Relaxed point defects in CdSnRb2Te4 (I-42m)

Each is one defect in a periodic cell, named by the atoms that it adds and removes. Nearby atoms may have rearranged, and its site needn't be the most stable one. Unless it was free, the lattice is the bulk crystal's, which may come from another functional.

One Te vacancy (Cd6Rb12Sn6Te23, charge +2), relaxed in r2SCAN+rVV10:
47
Lattice="-8.8081 8.8081 0 8.8081 8.8081 0 4.4041 4.4041 -11.094" pbc="T T T"
Rb 4.453 17.485 -11.085
Sn 0.083 17.692 -11.038
Te 1.56 7.319 -9.394
Te -1.49 10.369 -9.401
Te 7.281 10.313 -9.287
Te 5.904 14.713 -9.28
Te 1.502 16.084 -9.277
Te 11.507 11.514 -9.096
Te 2.882 11.689 -9.147
Cd -0.019 8.79 -7.463
Cd 8.741 8.745 -7.428
Rb 4.398 8.764 -7.4
Rb -0.054 13.201 -7.389
Sn 4.43 13.23 -7.447
Rb 8.698 13.374 -7.441
Rb 4.555 17.503 -7.445
Sn -5.183 12.421 -6.667
Te 10.396 10.401 -5.683
Te 5.945 11.709 -5.686
Te 2.904 14.753 -5.697
Te 1.533 10.34 -5.59
Te 2.871 5.968 -5.525
Te -1.493 7.318 -5.459
Te -2.838 11.672 -5.498
Te -1.385 16.221 -5.293
Sn 0.051 8.863 -3.754
Cd 4.394 13.205 -3.773
Rb -0.011 4.423 -3.728
Rb -4.395 8.792 -3.712
Rb 4.453 8.953 -3.682
Rb 0.153 13.262 -3.676
Cd 4.512 4.526 -3.578
Sn 0.167 17.773 -3.582
Te 1.56 7.344 -1.993
Te -1.465 10.377 -1.995
Te -2.857 5.952 -1.91
Te 7.383 10.43 -1.826
Te 2.93 11.74 -1.762
Te 1.615 16.197 -1.796
Te 2.984 2.989 -1.734
Te -2.746 14.864 -1.692
Cd 8.172 8.191 -0.334
Sn -4.328 4.477 -0.066
Rb 0.031 4.562 -0.057
Rb -4.245 8.842 -0.058
Cd -0.049 8.763 -0.063
Rb 4.269 8.846 -0.004

One Te vacancy (Cd6Rb12Sn6Te23, charge +1, atomic moments summing to 0.6 μB), loosely relaxed in r2SCAN+rVV10:
47
Lattice="-8.8081 8.8081 0 8.8081 8.8081 0 4.4041 4.4041 -11.094" pbc="T T T"
Rb 8.714 13.248 -11.092
Rb 4.444 17.526 -11.086
Sn 8.895 8.893 -11.045
Te 1.552 7.323 -9.36
Te -1.484 10.356 -9.36
Te 7.3 10.321 -9.273
Te 5.919 14.728 -9.26
Te 1.508 16.113 -9.262
Te 11.558 11.57 -9.23
Te 2.89 11.695 -9.127
Cd -0.014 8.791 -7.435
Rb 4.418 8.766 -7.398
Cd 8.811 8.822 -7.351
Rb -0.048 13.223 -7.388
Sn 4.437 13.244 -7.429
Rb 8.736 13.34 -7.432
Rb 4.523 17.543 -7.434
Sn 3.57 3.57 -6.703
Te 5.947 11.717 -5.666
Te 2.908 14.756 -5.67
Te 2.888 5.986 -5.562
Te 1.54 10.342 -5.558
Te 10.458 10.462 -5.575
Te -2.829 11.689 -5.547
Te -1.498 7.31 -5.435
Te -1.465 16.144 -5.395
Cd 4.388 13.2 -3.75
Rb 0.022 4.424 -3.715
Rb -4.386 8.831 -3.705
Sn 0.051 8.857 -3.733
Rb 4.444 8.91 -3.69
Rb 0.107 13.25 -3.686
Cd 4.506 4.514 -3.63
Sn 0.097 17.703 -3.628
Te 1.553 7.341 -1.957
Te -1.471 10.361 -1.964
Te -2.861 5.951 -1.894
Te 7.293 10.428 -1.869
Te 1.623 16.095 -1.855
Te 2.917 11.736 -1.751
Te -5.82 11.793 -1.732
Te -2.774 14.839 -1.746
Cd 8.236 8.239 -0.412
Rb 0.022 4.525 -0.054
Rb -4.283 8.836 -0.056
Sn -4.335 4.471 -0.045
Cd -0.039 8.773 -0.04

One Cd vacancy (Cd5Rb12Sn6Te24, charge -2), relaxed in r2SCAN+rVV10:
47
Lattice="-8.8081 8.8081 0 8.8081 8.8081 0 4.4041 4.4041 -11.094" pbc="T T T"
Sn 0.031 8.836 -10.995
Cd 4.353 13.167 -11.036
Te 7.314 10.34 -9.429
Te 1.533 16.113 -9.423
Te 1.517 7.306 -9.202
Te -1.5 10.321 -9.203
Te 5.921 14.733 -9.231
Te 5.993 5.996 -9.14
Te 2.865 11.685 -9.102
Te 2.783 20.38 -8.966
Sn -4.384 13.23 -7.582
Rb 4.499 8.815 -7.402
Cd 8.755 8.753 -7.447
Sn 4.422 13.242 -7.359
Rb 8.751 13.193 -7.384
Rb 0.014 13.307 -7.396
Rb 4.374 17.564 -7.386
Cd -0.045 8.759 -7.302
Te 2.912 5.932 -5.726
Te -2.884 11.712 -5.722
Te 10.281 10.296 -5.565
Te 7.289 7.302 -5.451
Te 1.516 10.323 -5.462
Te 5.923 11.722 -5.549
Te 2.905 14.73 -5.535
Te -1.53 7.286 -5.324
Cd 4.371 4.375 -3.823
Rb 0.092 4.396 -3.726
Rb 4.378 8.794 -3.714
Sn 8.827 8.826 -3.652
Rb -4.405 8.9 -3.72
Rb -0.021 13.175 -3.714
Sn 0.032 8.837 -3.615
Cd 4.363 13.16 -3.618
Te 7.212 10.438 -2.152
Te 1.63 16.014 -2.153
Te 5.924 5.925 -1.943
Te -1.509 10.339 -1.857
Te 2.899 2.911 -1.807
Te 1.53 7.3 -1.849
Te -2.891 5.918 -1.747
Te 2.882 11.688 -1.612
Sn -4.357 13.251 -0.098
Rb -0.028 4.213 -0.012
Rb -4.602 8.765 -0.018
Rb 4.679 8.822 -0.011
Rb 0.014 13.501 -0.004

One Cd vacancy (Cd5Rb12Sn6Te24, charge -1, atomic moments summing to 0.6 μB), relaxed in r2SCAN+rVV10:
47
Lattice="-8.8081 8.8081 0 8.8081 8.8081 0 4.4041 4.4041 -11.094" pbc="T T T"
Rb 9.021 13.214 -11.09
Sn 0.03 8.837 -11.023
Cd 4.351 13.163 -11.035
Te 7.304 10.333 -9.398
Te 1.515 16.104 -9.392
Te 5.872 5.873 -9.291
Te 1.522 7.313 -9.242
Te -1.502 10.326 -9.245
Te 5.914 14.722 -9.213
Te 2.88 11.681 -9.077
Te 2.806 20.413 -8.969
Sn -4.389 13.224 -7.486
Cd 8.746 8.749 -7.449
Rb 4.477 8.809 -7.409
Rb 8.748 13.229 -7.386
Rb -0.015 13.303 -7.405
Rb 4.416 17.556 -7.382
Cd -0.041 8.767 -7.32
Sn 4.426 13.238 -7.34
Te 2.916 5.949 -5.69
Te -2.867 11.72 -5.684
Te 1.518 19.124 -5.625
Te 1.536 10.321 -5.484
Te 5.925 11.707 -5.523
Te 2.897 14.733 -5.52
Te -1.519 16.091 -5.456
Te -1.512 7.281 -5.33
Cd 4.369 4.371 -3.785
Rb 0.091 4.409 -3.736
Rb 4.368 8.816 -3.701
Rb -4.408 8.912 -3.726
Sn 8.853 8.853 -3.725
Rb -0.013 13.189 -3.703
Sn 0.038 8.852 -3.635
Cd 4.346 13.15 -3.624
Te 7.284 10.404 -2.111
Te 1.588 16.079 -2.126
Te 1.528 7.315 -1.863
Te -1.504 10.339 -1.862
Te -2.873 14.72 -1.903
Te -2.893 5.914 -1.776
Te -5.908 11.696 -1.768
Te 2.879 11.67 -1.619
Sn -4.365 13.248 -0.071
Rb -0.059 4.33 -0.027
Rb -4.501 8.759 -0.033
Rb 0.005 13.424 -0.007

One Sn vacancy (Cd6Rb12Sn5Te24, charge -4), relaxed in r2SCAN+rVV10:
47
Lattice="-8.8081 8.8081 0 8.8081 8.8081 0 4.4041 4.4041 -11.094" pbc="T T T"
Sn 0.046 8.811 -11.052
Cd 4.347 13.167 -11.01
Cd 4.378 4.395 -10.641
Te 7.298 10.328 -9.404
Te -2.705 14.907 -9.361
Te 1.521 16.111 -9.399
Te 1.532 7.284 -9.25
Te -1.502 10.313 -9.29
Te 11.494 11.496 -9.292
Te 5.945 14.736 -9.141
Te 2.851 11.653 -9.006
Cd 8.748 8.749 -7.475
Rb 4.468 8.611 -7.402
Sn 4.433 13.229 -7.354
Rb 8.974 13.185 -7.396
Rb -0.21 13.259 -7.395
Rb 4.403 17.793 -7.405
Cd -0.051 8.753 -7.328
Te 5.927 11.699 -5.571
Te 2.889 14.739 -5.598
Te 1.489 19.096 -5.565
Te 2.669 6.16 -5.539
Te 1.532 10.351 -5.524
Te -2.669 11.485 -5.498
Te -1.557 7.262 -5.373
Te -1.502 16.099 -5.412
Cd 4.389 4.416 -4.216
Rb 0.08 4.418 -3.711
Sn 0.024 8.84 -3.675
Rb 4.344 8.791 -3.701
Rb -4.401 8.891 -3.698
Rb -0.016 13.166 -3.705
Cd 4.361 13.189 -3.658
Sn 0.028 17.641 -3.649
Te 2.971 2.977 -1.972
Te 5.896 5.907 -2.047
Te 7.295 10.336 -1.925
Te 1.516 16.118 -1.9
Te -2.873 5.924 -1.801
Te 1.491 7.324 -1.809
Te -1.494 10.306 -1.813
Te 2.878 11.68 -1.698
Sn 4.457 4.456 -0.158
Rb 0.054 4.311 -0.037
Rb 4.505 8.738 -0.029
Rb -4.494 8.869 -0.045
Rb -0.069 13.316 -0.027

One Sn vacancy (Cd6Rb12Sn5Te24, charge -3, atomic moments summing to 0.6 μB), relaxed in r2SCAN+rVV10:
47
Lattice="-8.8081 8.8081 0 8.8081 8.8081 0 4.4041 4.4041 -11.094" pbc="T T T"
Sn 0.035 8.822 -11.061
Cd 4.351 13.168 -11.023
Cd 4.413 4.422 -10.859
Te 7.304 10.324 -9.355
Te 11.566 11.593 -9.358
Te -2.724 14.867 -9.406
Te 1.526 7.286 -9.281
Te -1.502 10.321 -9.292
Te 1.524 16.123 -9.35
Te 5.933 14.743 -9.152
Te 2.86 11.653 -9.025
Rb 4.448 8.601 -7.404
Cd 8.753 8.755 -7.42
Rb -0.184 13.25 -7.4
Sn 4.428 13.231 -7.364
Rb 8.952 13.198 -7.393
Rb 4.406 17.809 -7.391
Cd -0.047 8.748 -7.344
Te 5.921 11.694 -5.59
Te 2.891 14.745 -5.608
Te 2.698 6.085 -5.533
Te 1.525 10.331 -5.518
Te 10.298 10.304 -5.526
Te -2.686 11.535 -5.496
Te -1.561 7.263 -5.39
Te -1.524 16.08 -5.416
Cd 4.407 4.419 -4.125
Rb 0.066 4.418 -3.698
Sn 0.012 8.83 -3.682
Rb 4.348 8.778 -3.698
Sn 8.818 8.817 -3.676
Rb -4.389 8.895 -3.701
Rb -0.012 13.166 -3.7
Cd 4.367 13.191 -3.674
Te 2.95 2.958 -1.898
Te 5.9 5.909 -1.897
Te 7.291 10.331 -1.949
Te 1.521 16.113 -1.932
Te -2.879 5.923 -1.809
Te 1.489 7.317 -1.831
Te -1.492 10.311 -1.832
Te 2.883 11.687 -1.709
Sn 4.421 4.419 -0.085
Rb 0.021 4.361 -0.03
Rb -4.433 8.829 -0.034
Rb 4.433 8.785 -0.025
Rb -0.02 13.261 -0.015

One interstitial Te atom (Cd6Rb12Sn6Te25, charge -2), loosely relaxed in r2SCAN+rVV10:
49
Lattice="-8.8081 8.8081 0 8.8081 8.8081 0 4.4041 4.4041 -11.094" pbc="T T T"
Sn -0.008 8.939 -11.076
Cd 4.378 13.066 -11.076
Te 11.469 11.513 -9.758
Te 5.927 6.153 -9.608
Te 1.438 16.034 -9.369
Te 1.495 7.332 -9.33
Te -1.754 10.34 -9.298
Te 7.301 10.313 -9.321
Te 5.995 14.557 -9.199
Te 2.817 11.633 -9.102
Rb 4.397 8.812 -7.456
Te -4.412 11.568 -7.532
Rb 9.069 13.122 -7.487
Cd -0.132 8.773 -7.441
Sn 4.446 13.098 -7.393
Rb -0.097 13.158 -7.405
Rb 4.371 17.104 -7.401
Cd -0.063 17.526 -7.386
Sn 5.306 5.329 -6.901
Te 2.845 6.052 -5.584
Te 1.477 10.304 -5.553
Te 6.003 11.622 -5.637
Te 2.884 14.545 -5.598
Te 1.623 19.06 -5.596
Te -1.489 7.225 -5.403
Te -1.552 16.012 -5.366
Te -2.575 11.562 -5.061
Rb 0.118 4.351 -3.77
Cd 4.3 4.356 -3.781
Rb -4.402 8.805 -3.709
Sn 0.029 8.814 -3.682
Rb 4.383 8.82 -3.707
Sn 8.838 8.884 -3.714
Cd 4.464 13.071 -3.675
Rb 0.131 13.216 -3.589
Te 7.264 10.441 -1.998
Te 1.554 16.141 -1.957
Te -2.863 5.936 -1.918
Te 5.858 5.92 -1.92
Te 1.542 7.262 -1.914
Te 2.845 2.905 -1.78
Te -1.489 10.233 -1.811
Te 2.909 11.683 -1.717
Sn 4.4 4.436 -0.064
Rb -0.065 4.486 -0.082
Rb 4.378 8.846 -0.096
Rb -4.463 8.755 -0.023
Cd 8.738 8.856 -0.045
Rb -0.031 13.129 -0.046

One interstitial Te atom (Cd6Rb12Sn6Te25, charge -1, atomic moments summing to 0.6 μB), relaxed in r2SCAN+rVV10:
49
Lattice="-8.8081 8.8081 0 8.8081 8.8081 0 4.4041 4.4041 -11.094" pbc="T T T"
Cd 4.336 13.082 -11.091
Te 11.367 11.542 -10.055
Te 6.015 6.058 -9.488
Te 1.526 7.283 -9.34
Te -1.569 10.285 -9.317
Te 7.313 10.311 -9.292
Te 1.531 16.071 -9.335
Te 5.974 14.56 -9.222
Te 2.83 11.618 -9.106
Te -4.895 11.58 -7.654
Rb 9.131 13.085 -7.493
Cd -0.03 8.74 -7.411
Rb 4.421 8.808 -7.432
Sn 4.446 13.109 -7.405
Rb -0.048 13.172 -7.406
Cd -0.037 17.517 -7.389
Rb 4.59 17.151 -7.346
Sn 5.146 5.166 -6.854
Te 6.01 11.654 -5.633
Te 2.905 14.593 -5.62
Te 2.811 6.123 -5.509
Te 1.496 10.338 -5.539
Te 1.606 19.028 -5.548
Te -1.432 7.203 -5.389
Te -1.579 16.012 -5.439
Te -2.729 11.728 -5.168
Rb 0.096 4.33 -3.749
Cd 4.175 4.407 -3.678
Rb -4.38 8.8 -3.697
Sn 0.045 8.83 -3.689
Rb 4.4 8.872 -3.697
Cd 4.469 13.13 -3.703
Sn 0.014 17.626 -3.7
Rb 0.09 13.234 -3.626
Te 7.248 10.396 -2.007
Te 1.582 16.085 -1.97
Te 5.841 5.923 -1.898
Te 1.515 7.27 -1.917
Te -1.487 10.29 -1.872
Te -2.847 5.92 -1.849
Te 2.897 11.729 -1.755
Te 2.852 2.859 -1.674
Cd 0.033 0.071 -0.091
Rb 4.248 8.889 -0.122
Rb -0.031 4.447 -0.03
Sn -4.367 4.45 0
Rb -4.398 8.75 -0.019
Rb 0.011 13.141 -0.015
Sn -4.372 13.238 -0.001

One interstitial Rb atom (Cd6Rb13Sn6Te24, charge +1), relaxed in r2SCAN+rVV10:
49
Lattice="-8.8081 8.8081 0 8.8081 8.8081 0 4.4041 4.4041 -11.094" pbc="T T T"
Rb 8.83 13.245 -11.061
Cd 4.312 13.195 -10.986
Te 1.211 16.272 -9.643
Te 7.093 10.54 -9.463
Te -1.275 10.437 -9.442
Te 1.576 7.264 -9.298
Te 5.93 5.944 -9.248
Te 2.837 11.657 -9.051
Te 11.682 11.723 -9.09
Te 5.662 14.798 -8.969
Cd 8.514 9.058 -7.558
Rb 8.737 13.336 -7.457
Rb 5.072 18.151 -7.543
Sn 4.39 4.541 -7.41
Cd 0.049 8.765 -7.398
Rb 4.388 8.772 -7.428
Rb 0.005 13.199 -7.372
Sn 4.429 12.985 -7.201
Rb 2.62 16.3 -6.764
Te 2.793 6.034 -5.704
Te 6.202 11.433 -5.724
Te 10.286 10.469 -5.619
Te -1.589 7.31 -5.451
Te 1.458 10.277 -5.458
Te -2.908 11.942 -5.533
Te -1.391 16.122 -5.543
Te 3.046 13.796 -4.941
Sn 8.819 8.925 -3.765
Rb 0.029 4.497 -3.743
Cd 4.211 4.54 -3.722
Sn -0.052 8.811 -3.659
Rb 4.336 8.776 -3.737
Rb -4.392 8.89 -3.67
Rb -0.14 13.191 -3.582
Cd 5.005 12.522 -3.368
Te 7.262 10.354 -1.955
Te 1.478 16.186 -1.982
Te 2.733 2.935 -1.857
Te 5.84 6.043 -1.879
Te -1.536 10.336 -1.86
Te -2.806 5.894 -1.821
Te 1.457 7.345 -1.846
Te 2.855 11.615 -1.535
Sn 4.146 4.638 -0.209
Rb -4.421 8.847 -0.085
Sn -4.275 4.379 -0.014
Rb -0.07 4.398 -0.007
Cd 8.763 8.801 -0.008
Rb -0.053 13.287 0

One interstitial Cd atom (Cd7Rb12Sn6Te24, charge +2), loosely relaxed in r2SCAN+rVV10:
49
Lattice="-8.8081 8.8081 0 8.8081 8.8081 0 4.4041 4.4041 -11.094" pbc="T T T"
Cd 4.34 13.222 -11.035
Te 1.538 7.356 -9.413
Te -1.516 10.403 -9.425
Te 7.296 10.419 -9.365
Te 1.536 16.162 -9.361
Te 5.916 5.967 -9.292
Te 11.693 11.768 -9.171
Te 5.944 14.812 -9.224
Te 2.865 11.721 -9.05
Cd 0.023 8.896 -7.618
Sn 4.433 4.493 -7.465
Cd 8.767 8.835 -7.464
Sn 4.439 13.308 -7.47
Rb 4.478 8.832 -7.426
Rb -0.037 13.342 -7.424
Rb 8.826 13.288 -7.434
Rb 4.377 17.696 -7.444
Te 2.903 5.991 -5.698
Te -2.882 11.773 -5.693
Te 10.315 10.388 -5.604
Te 7.303 7.349 -5.486
Te -1.417 7.478 -5.494
Te 1.486 10.342 -5.534
Te 5.899 11.809 -5.518
Te 2.951 14.761 -5.515
Cd 5.596 14.422 -4.281
Cd 3.333 12.193 -4.203
Cd 4.375 4.431 -3.752
Sn 8.839 8.896 -3.771
Rb 0.23 4.436 -3.694
Rb 4.416 8.682 -3.686
Rb -4.445 9.089 -3.691
Rb -0.18 13.278 -3.691
Sn 0.036 8.922 -3.569
Te 7.301 10.409 -2.022
Te 1.535 16.164 -2.015
Te 1.502 7.348 -1.854
Te 5.909 5.969 -1.847
Te -1.534 10.391 -1.849
Te 2.895 2.967 -1.738
Te -2.762 6.097 -1.629
Te 2.743 11.596 -1.566
Cd 8.768 8.832 -0.082
Sn 4.406 13.269 -0.099
Rb 0.043 4.422 -0.001
Sn 4.431 4.495 -0.013
Rb 4.502 8.81 -0.008
Rb -4.449 8.91 -0.004
Rb -0.049 13.368 -0.007

One interstitial Cd atom (Cd7Rb12Sn6Te24, charge +1, atomic moments summing to 0.6 μB), relaxed in r2SCAN+rVV10:
49
Lattice="-8.8081 8.8081 0 8.8081 8.8081 0 4.4041 4.4041 -11.094" pbc="T T T"
Rb 4.444 8.848 -11.089
Cd 4.359 13.238 -11.025
Te 1.526 7.353 -9.43
Te -1.522 10.392 -9.442
Te 5.93 5.978 -9.252
Te 7.299 10.409 -9.344
Te 6.006 14.868 -9.319
Te 1.535 16.165 -9.345
Te 2.816 11.683 -9.155
Te 11.693 11.748 -9.134
Cd -0.012 8.867 -7.617
Sn 4.438 13.311 -7.52
Sn 4.435 4.492 -7.446
Cd 8.777 8.837 -7.437
Rb 4.457 8.867 -7.42
Rb -0.002 13.333 -7.418
Rb 8.797 13.288 -7.432
Rb 4.414 17.661 -7.436
Te 2.906 5.992 -5.676
Te -2.872 11.777 -5.671
Te 1.484 10.356 -5.576
Te 10.325 10.392 -5.583
Te -1.426 7.447 -5.492
Te 7.301 7.358 -5.46
Te 5.958 11.749 -5.492
Te 2.884 14.828 -5.478
Cd 3.353 12.217 -4.282
Cd 5.509 14.377 -4.331
Rb 0.186 4.435 -3.678
Cd 4.373 4.435 -3.733
Rb 4.424 8.726 -3.683
Sn 8.846 8.9 -3.733
Rb -4.434 9.055 -3.679
Rb -0.144 13.298 -3.684
Sn 0.047 8.92 -3.589
Te 7.304 10.399 -1.964
Te 1.532 16.169 -1.953
Te 1.518 7.348 -1.861
Te -1.536 10.389 -1.87
Te 5.912 5.972 -1.833
Te 2.897 2.953 -1.725
Te -2.76 6.094 -1.686
Te 2.741 11.617 -1.629
Sn 4.408 13.271 -0.135
Sn 4.429 4.491 -0.003
Rb 4.474 8.82 -0.002
Cd 8.77 8.832 -0.044
Rb -4.431 8.906 -0.002
Rb -0.05 13.348 -0.002

One interstitial Sn atom (Cd6Rb12Sn7Te24, charge +4), relaxed in r2SCAN+rVV10:
49
Lattice="-8.8081 8.8081 0 8.8081 8.8081 0 4.4041 4.4041 -11.094" pbc="T T T"
Cd 4.416 13.176 -11.058
Sn 0.055 17.596 -11.014
Cd 3.258 5.544 -10.57
Sn -3.163 12.013 -10.522
Te -2.82 14.656 -9.481
Te 1.453 7.405 -9.373
Te 3.095 20.536 -9.26
Te -1.362 10.321 -9.247
Te 7.323 10.251 -9.231
Te 5.96 14.721 -9.178
Te 1.54 16.11 -9.198
Te 2.918 11.695 -9.066
Rb 4.448 8.84 -7.363
Rb 8.752 13.101 -7.367
Sn 4.449 13.246 -7.355
Sn -4.255 13.283 -7.255
Rb 0.055 13.269 -7.339
Cd -0.043 17.521 -7.287
Rb 4.448 17.54 -7.327
Cd 0.244 8.285 -7.015
Te 2.884 5.908 -5.654
Te -2.856 11.673 -5.573
Te 5.914 11.68 -5.593
Te 2.872 14.748 -5.591
Te 1.479 10.289 -5.548
Te 1.537 19.071 -5.43
Te -1.585 7.148 -5.279
Te -1.565 16.032 -5.318
Rb 0.129 4.347 -3.674
Sn 0.013 8.803 -3.664
Rb 4.32 8.786 -3.719
Sn 8.746 8.849 -3.687
Rb -4.383 8.899 -3.685
Rb -0.019 13.111 -3.714
Cd 4.324 13.128 -3.75
Cd -4.443 13.143 -3.616
Te 7.136 10.451 -2.1
Te 1.623 15.962 -2.1
Te -2.849 5.945 -1.964
Te 1.537 7.292 -1.943
Te -1.489 10.323 -1.945
Te -2.893 14.691 -1.774
Te 2.84 11.686 -1.721
Te -5.932 11.618 -1.602
Sn 4.442 13.295 -0.22
Rb 0.01 4.676 -0.043
Rb 4.212 8.716 -0.023
Rb -4.024 8.822 -0.018
Rb -0.095 12.951 0

One interstitial Sn atom (Cd6Rb12Sn7Te24, charge +2), relaxed in r2SCAN+rVV10:
49
Lattice="-8.8081 8.8081 0 8.8081 8.8081 0 4.4041 4.4041 -11.094" pbc="T T T"
Rb 4.371 8.876 -11.084
Rb 8.755 13.212 -11.05
Rb 4.349 17.615 -11.006
Cd 4.337 21.912 -10.996
Te -1.038 10.395 -9.594
Te 1.663 7.167 -9.42
Te 0.944 15.979 -9.309
Te 7.116 10.492 -9.248
Te 5.835 14.841 -9.186
Te 2.814 11.743 -9.134
Te -2.947 14.656 -9.144
Te 2.918 20.37 -8.929
Cd 0.287 8.719 -7.473
Sn 4.396 13.236 -7.46
Rb 4.286 8.763 -7.386
Rb -3.158 9.369 -7.413
Rb 8.791 13.262 -7.441
Cd 8.099 8.699 -7.339
Rb -0.137 13.103 -7.33
Sn 2.686 17.046 -7.348
Sn 4.41 4.428 -7.24
Te 5.909 11.698 -5.713
Te 2.793 5.954 -5.584
Te 10.097 10.134 -5.578
Te 2.767 14.635 -5.628
Te 1.562 10.376 -5.52
Te -1.33 7.258 -5.436
Te 7.096 7.122 -5.257
Te -2.931 11.904 -5.27
Rb -4.417 8.794 -3.806
Rb 0.046 4.298 -3.696
Sn 0.1 8.852 -3.693
Rb 4.34 8.878 -3.652
Cd 4.481 13.046 -3.689
Rb 0.056 13.201 -3.596
Sn -0.11 17.474 -3.585
Cd 4.194 4.554 -3.529
Te -2.755 5.894 -2.019
Te -1.509 10.333 -1.982
Te 1.527 7.323 -1.867
Te 1.51 16.066 -1.853
Te 7.302 10.292 -1.846
Te 5.894 5.986 -1.691
Te 2.9 11.696 -1.735
Te 2.808 2.894 -1.633
Sn -4.124 4.313 -0.178
Rb -4.319 8.784 -0.231
Sn 4.194 4.633 0
Cd -0.065 8.811 -0.006

One interstitial Sn atom (Cd6Rb12Sn7Te24, charge +3, atomic moments summing to 0.6 μB), relaxed in r2SCAN+rVV10:
49
Lattice="-8.8081 8.8081 0 8.8081 8.8081 0 4.4041 4.4041 -11.094" pbc="T T T"
Cd 4.413 13.154 -11.059
Sn 0.051 17.612 -11.028
Sn -3.266 12.019 -10.588
Cd 3.264 5.487 -10.49
Te 1.473 7.382 -9.303
Te -1.343 10.268 -9.3
Te -2.883 14.686 -9.294
Te 7.328 10.289 -9.248
Te 5.944 14.725 -9.19
Te 1.528 16.104 -9.223
Te 2.91 11.681 -9.075
Te 11.718 11.716 -9.114
Rb 4.448 8.832 -7.358
Sn 4.445 13.238 -7.367
Rb 8.754 13.191 -7.346
Rb 0.048 13.258 -7.349
Rb 4.419 17.543 -7.346
Cd -0.041 17.552 -7.311
Cd -0.005 8.605 -7.16
Sn -4.345 13.236 -7.232
Te 2.89 5.924 -5.588
Te -2.85 11.664 -5.588
Te 5.936 11.678 -5.613
Te 2.889 14.735 -5.584
Te 1.521 10.293 -5.527
Te 1.527 19.111 -5.457
Te -1.532 16.04 -5.35
Te -1.567 7.199 -5.322
Rb 0.101 4.353 -3.684
Sn 0.045 8.79 -3.675
Rb 4.377 8.786 -3.702
Rb -4.36 8.921 -3.7
Rb -0.032 13.109 -3.717
Cd 4.359 13.119 -3.749
Sn 0.031 17.594 -3.69
Cd -4.429 13.151 -3.609
Te 1.741 15.878 -2.24
Te 7.226 10.373 -2.062
Te -2.836 5.928 -1.943
Te 1.548 7.272 -1.935
Te -1.472 10.295 -1.937
Te -2.859 14.7 -1.763
Te 2.877 11.659 -1.734
Te -5.913 11.642 -1.631
Sn 4.495 13.228 -0.193
Rb 0.024 4.623 -0.023
Rb 4.234 8.723 -0.017
Rb -4.1 8.823 -0.028
Rb -0.073 12.963 -0.01

One interstitial Sn atom (Cd6Rb12Sn7Te24, charge +1, atomic moments summing to 0.6 μB), loosely relaxed in r2SCAN+rVV10:
49
Lattice="-8.8081 8.8081 0 8.8081 8.8081 0 4.4041 4.4041 -11.094" pbc="T T T"
Cd 4.345 13.211 -11.083
Rb 8.794 13.192 -11.061
Rb 4.292 17.615 -10.983
Cd 4.328 21.916 -11.032
Te -1.096 10.411 -9.58
Te 1.622 7.178 -9.383
Te 1.045 15.914 -9.259
Te 7.041 10.539 -9.247
Te -2.938 14.66 -9.189
Te 5.827 14.836 -9.161
Te 2.819 11.735 -9.128
Te 2.926 20.389 -8.961
Cd 0.235 8.729 -7.457
Cd 8.142 8.745 -7.427
Rb 4.33 8.777 -7.383
Rb -3.202 9.371 -7.419
Sn 4.403 13.206 -7.422
Rb 8.783 13.248 -7.413
Sn 4.404 4.453 -7.268
Rb -0.138 13.114 -7.331
Sn 2.701 16.918 -7.285
Te 2.787 5.958 -5.593
Te 5.913 11.692 -5.641
Te 1.354 18.951 -5.605
Te 1.524 10.379 -5.514
Te 2.772 14.562 -5.532
Te -1.369 7.252 -5.426
Te 7.151 7.175 -5.318
Te -2.924 11.932 -5.318
Rb -4.426 8.812 -3.81
Rb 0.056 4.306 -3.713
Sn 0.074 8.846 -3.682
Rb 4.363 8.855 -3.651
Cd 4.497 13.04 -3.637
Rb 0.009 13.191 -3.58
Sn -0.072 17.508 -3.622
Cd 4.214 4.567 -3.516
Te -2.753 5.908 -1.966
Te 1.518 7.319 -1.867
Te -1.511 10.339 -1.949
Te 7.293 10.296 -1.889
Te 1.513 16.066 -1.874
Te 2.773 2.849 -1.752
Te 5.96 6.043 -1.804
Te 2.879 11.694 -1.687
Rb -4.355 8.808 -0.206
Sn -4.152 4.336 -0.142
Rb 0.013 4.438 -0.001
Sn 4.224 4.619 -0.036

Te in place of one Rb atom (Cd6Rb11Sn6Te25, charge +1), relaxed in r2SCAN+rVV10:
48
Lattice="-8.8081 8.8081 0 8.8081 8.8081 0 4.4041 4.4041 -11.094" pbc="T T T"
Rb 4.367 17.638 -11.075
Sn 8.839 8.942 -11.012
Rb 0.022 13.208 -11.049
Cd 4.208 13.192 -10.992
Sn 8.811 17.533 -11.022
Cd -4.294 13.117 -10.944
Te 1.512 7.23 -9.295
Te -1.489 10.316 -9.322
Te 7.295 10.4 -9.28
Te 1.488 16.141 -9.292
Te 5.861 14.749 -9.237
Te -2.782 14.677 -9.12
Te 2.762 11.748 -9.02
Te 2.929 20.475 -9.042
Rb 4.407 8.803 -7.841
Rb 8.784 13.273 -7.622
Cd -0.035 8.737 -7.38
Cd 8.738 8.811 -7.362
Sn 4.386 13.269 -7.381
Rb 4.464 17.588 -7.379
Sn -4.305 13.205 -7.335
Rb -0.014 13.253 -7.228
Te 2.958 6.037 -5.72
Te 5.909 11.621 -5.737
Te 1.642 19.123 -5.589
Te 2.957 14.717 -5.487
Te -1.6 7.28 -5.439
Te 1.479 10.234 -5.441
Te -2.915 11.721 -5.45
Te 7.322 7.415 -5.269
Rb 0.09 4.394 -4.37
Rb 4.376 8.847 -3.768
Cd 4.247 4.487 -3.671
Sn -0.059 8.737 -3.66
Cd 4.466 13.03 -3.71
Sn 0.189 17.74 -3.659
Rb -4.404 8.823 -3.639
Rb 0.024 13.214 -3.638
Te -1.546 10.316 -1.911
Te 1.582 16.128 -1.866
Te 5.904 5.955 -1.826
Te -2.72 5.717 -1.724
Te 1.342 7.162 -1.72
Te 7.495 10.448 -1.699
Te 2.878 11.67 -1.732
Te 2.732 3.026 -1.578
Te -0.063 4.337 -1.147
Rb 4.399 8.792 -0.063
